Hexagonal Ta4GaGeC2 from first principles

This crystal was built from Ta4GaAlC2 (P-6m2; itself a constructed crystal) by replacing Al by Ge.

How was it computed?
The geometry is from r2SCAN (500 eV cutoff) under symmetry constraints. Values from PBEsol follow a separate relaxation.

Computing times, on virtual CPUs of a shared AMD EPYC server
Method | k-points | One run
r2SCAN | 13×13×3 | 50 s on 1 CPU
PBEsol | 13×13×3 | 33 s on 1 CPU
r2SCAN+D3(BJ)-ATM+SOC | 13×13×3 | 2 min on 1 CPU
HSE06 | 11×11×3 | 37 s on 6 CPUs
One run is the wall time to compute the 8-atom cell from scratch, at fixed geometry with those k-points, plus any analysis of its bands, orbitals and charges, which differs between methods.

The formation energy's elemental references include diamond-cubic C. The resistivity is only the part that phonons cause in a perfect, ordered crystal, by the Boltzmann equation with harmonic phonons and no thermal expansion. In tests, half of 74 compounds measured 1.1 to 2 times r2SCAN's value, or 1.2 to 2.1 times PBEsol's, in part from their defects. A quarter measured more, carbides often several times as much, and a few about a third less than was computed. Spin-orbit coupling is left out, and can matter with Ta: in tests with Ta, W, Re, Ir and Pt, leaving it out put the resistivity 4 to 36% low. The mean over directions is the inverse of the mean conductivity, and is near a polycrystal's value.

Where are the atoms?
The crystal is hexagonal (P-6m2). Its primitive cell in JSON:
{"lattice_angstrom": [[3.1865, 0.0, 0.0], [-1.5933, 2.7596, 0.0], [0.0, 0.0, 12.8873]], "species": ["C", "C", "Ge", "Ga", "Ta", "Ta", "Ta", "Ta"], "fractional": [[0.6667, 0.3333, 0.2548], [0.6667, 0.3333, 0.7452], [0.3333, 0.6667, 0.5], [0.0, 0.0, 0.0], [0.0, 0.0, 0.3473], [0.0, 0.0, 0.6527], [0.3333, 0.6667, 0.1633], [0.3333, 0.6667, 0.8367]]}

What does the calculation predict?
Property | r2SCAN | PBEsol
Formation energy (eV/atom) | −0.568 | −0.573
Volume per atom (Å³) | 14.17 | 13.96
Resistivity from phonons at 300 K (mean over directions), in μΩ cm | 22.6 | 18.5
Bulk modulus (GPa) | n/a | 215

It has no band gap in r2SCAN, and the states at the Fermi level are mainly Ta d. It has none in HSE06 either.

What is known of its stability?
At 0 K, r2SCAN finds no imaginary vibration in a supercell of 400 atoms.